Relaxed surfaces of W7N (C2/m)

Miller indices refer to the conventional cell with roughly a = 4.6 Å, b = 3.1 Å, c = 32.7 Å, beta = 90.1°. A slab's termination, or an adsorbate's site, needn't be the most stable one. Unless it was free, the lattice is the bulk crystal's, which may come from another functional.

A (001) slab (4 N and 28 W atoms), relaxed in r2SCAN with the first 22 atoms held:
32
Lattice="2.7661 0 0 0.7342 5.1456 0 0 0 47.3405" pbc="T T F"
W 1.832 0.635 13.281
W 0.816 3.208 13.281
W 2.703 1.924 15.512
W 1.687 4.497 15.512
W 1.829 0.637 17.753
W 0.813 3.21 17.753
W 2.705 1.923 19.988
W 1.689 4.496 19.988
W 1.829 0.638 22.226
W 0.813 3.21 22.226
W 2.704 1.924 24.462
W 1.688 4.497 24.462
W 1.83 0.637 26.702
W 0.814 3.209 26.702
W 2.701 1.926 28.934
W 1.685 4.499 28.934
W 1.806 0.653 31.177
W 0.79 3.226 31.177
W 2.583 2.006 33.421
W 1.567 4.579 33.421
N 2.296 0.32 34.844
N 1.28 2.893 34.844
N 1.145 4.765 7.718
W 1.736 0.664 8.754
W 0.873 3.21 8.832
W 1.695 4.492 11.027
W 2.705 1.909 11.054
W 2.608 2.033 36.31
W 1.57 4.593 36.283
W 1.969 0.6 38.523
W 0.763 3.198 38.588
N 2.206 2.169 39.629

A (001) slab (2 N and 14 W atoms), relaxed in r2SCAN with the first 11 atoms held:
16
Lattice="2.7661 0 0 1.016 2.5728 0 0 0 45.0971" pbc="T T F"
W 2.845 1.936 11.842
W 0.955 0.649 14.077
W 2.845 1.935 16.315
W 0.954 0.649 18.551
W 2.846 1.936 20.792
W 0.951 0.647 23.023
W 2.822 1.92 25.266
W 0.833 0.567 27.511
N 3.312 2.253 28.934
W 0.818 0.556 30.39
W 2.999 2.04 32.604
W 2.847 1.936 7.442
W 0.955 0.65 9.593
N 0.505 0.343 34.043
W 2.992 2.035 35.494
W 1.029 0.7 37.642
